Relaxed structures: R-3 YI3(0001) on Fd-3m Si(111)

1 cell of YI3(0001) on 4 of Si(111), with [11-20] along [10-1]; the film is strained by +2.3% and +2.3% in the plane and −1.1% along its normal. The learned potential PET-MAD placed the film on the substrate, for up to three pairs of terminations. DFT then relaxed up to 6 Å on each side of the interface, with the rest of the substrate held and the rest of the film rigid, and the same atoms of each slab alone.

The interface (4 H, 18 I, 64 Si and 6 Y atoms), relaxed in r2SCAN+rVV10:
92
Lattice="7.6806 0 0 -3.8403 6.6516 0 0 0 57.6" pbc="T T F"
H 0.012 0.006 6.951
H 3.852 0.006 6.951
H -1.909 3.332 6.951
H 1.932 3.332 6.951
Si 0.009 0.004 8.445
Si 3.849 0.004 8.445
Si -1.912 3.33 8.445
Si 1.929 3.33 8.445
Si 1.928 1.111 9.201
Si 5.768 1.111 9.201
Si 0.008 4.437 9.201
Si 3.848 4.437 9.201
Si 1.929 1.112 11.55
Si 5.77 1.112 11.55
Si 0.009 4.438 11.55
Si 3.85 4.438 11.55
Si 0.01 2.22 12.33
Si 3.85 2.22 12.33
Si -1.911 5.546 12.33
Si 1.93 5.546 12.33
Si 0 2.217 14.677
Si 3.84 2.217 14.677
Si -1.92 5.543 14.677
Si 1.92 5.543 14.677
Si 0 0 15.46
Si 3.84 0 15.46
Si -1.92 3.326 15.46
Si 1.92 3.326 15.46
Si 0 0 17.812
Si 3.84 0 17.812
Si -1.92 3.326 17.812
Si 1.92 3.326 17.812
Si 1.92 1.109 18.596
Si 5.76 1.109 18.596
Si 0 4.434 18.596
Si 3.84 4.434 18.596
Si 1.92 1.109 20.948
Si 5.76 1.109 20.948
Si 0 4.434 20.948
Si 3.84 4.434 20.948
Si 0 2.217 21.732
Si 3.84 2.217 21.732
Si -1.92 5.543 21.732
Si 1.92 5.543 21.732
Si 0 2.217 24.083
Si 3.84 2.217 24.083
Si -1.92 5.543 24.083
Si 1.92 5.543 24.083
Si 0 0 24.867
Si 3.84 0 24.867
Si -1.92 3.326 24.867
Si 1.92 3.326 24.867
Si -1.907 3.319 27.248
Si 1.932 3.319 27.21
Si 0.007 6.628 27.23
Si 3.842 6.637 27.207
Si 1.922 1.098 27.974
Si 5.766 1.089 28.001
Si 0.027 4.414 28.046
Si 3.842 4.429 28.003
Si 1.908 1.077 30.336
Si 5.688 1.024 30.359
Si 0.072 4.514 30.429
Si 3.722 4.481 30.354
Si -0.054 2.212 30.913
Si 3.795 2.249 30.946
Si -1.977 5.507 30.951
Si 1.945 5.584 31.477
I -0.216 1.935 33.609
I -0.72 6.184 33.777
I 3.816 3.576 33.956
Y 2.145 5.959 34.65
Y 2.29 1.658 35.714
I 0.946 4.034 36.853
I -3.235 6.185 36.902
I 4.916 1.327 36.977
I -0.366 1.747 40.327
I 3.486 3.761 40.324
I -0.542 6.073 40.322
Y 2.14 1.644 42.041
Y -1.699 3.861 42.062
I 4.635 1.744 43.779
I 0.808 3.757 43.779
I -2.857 6.083 43.782
I -0.555 1.641 47.214
I 3.48 3.975 47.209
I -0.348 5.966 47.213
Y -1.707 3.861 48.938
Y 2.137 6.076 48.951
I 4.835 1.646 50.682
I 0.788 3.977 50.678
I -3.044 5.961 50.678

The strained slab of R-3 YI3(0001) alone (18 I and 6 Y atoms), relaxed in r2SCAN+rVV10:
24
Lattice="7.6806 0 0 -3.8403 6.6516 0 0 0 30.72" pbc="T T F"
I -0.353 1.513 6.741
I 3.292 3.833 6.742
I -0.356 6.171 6.732
Y 2.139 1.621 8.48
Y 2.137 6.06 8.457
I 4.639 1.502 10.205
I 0.993 3.844 10.198
I -3.055 6.173 10.203
I -0.373 1.73 13.632
I 3.479 3.744 13.63
I -0.549 6.057 13.627
Y 2.133 1.627 15.347
Y -1.706 3.844 15.367
I 4.628 1.727 17.085
I 0.801 3.74 17.084
I -2.864 6.067 17.087
I -0.562 1.625 20.52
I 3.473 3.959 20.514
I -0.355 5.949 20.519
Y -1.714 3.845 22.244
Y 2.13 6.06 22.257
I 4.828 1.629 23.988
I 0.781 3.96 23.983
I -3.051 5.944 23.983
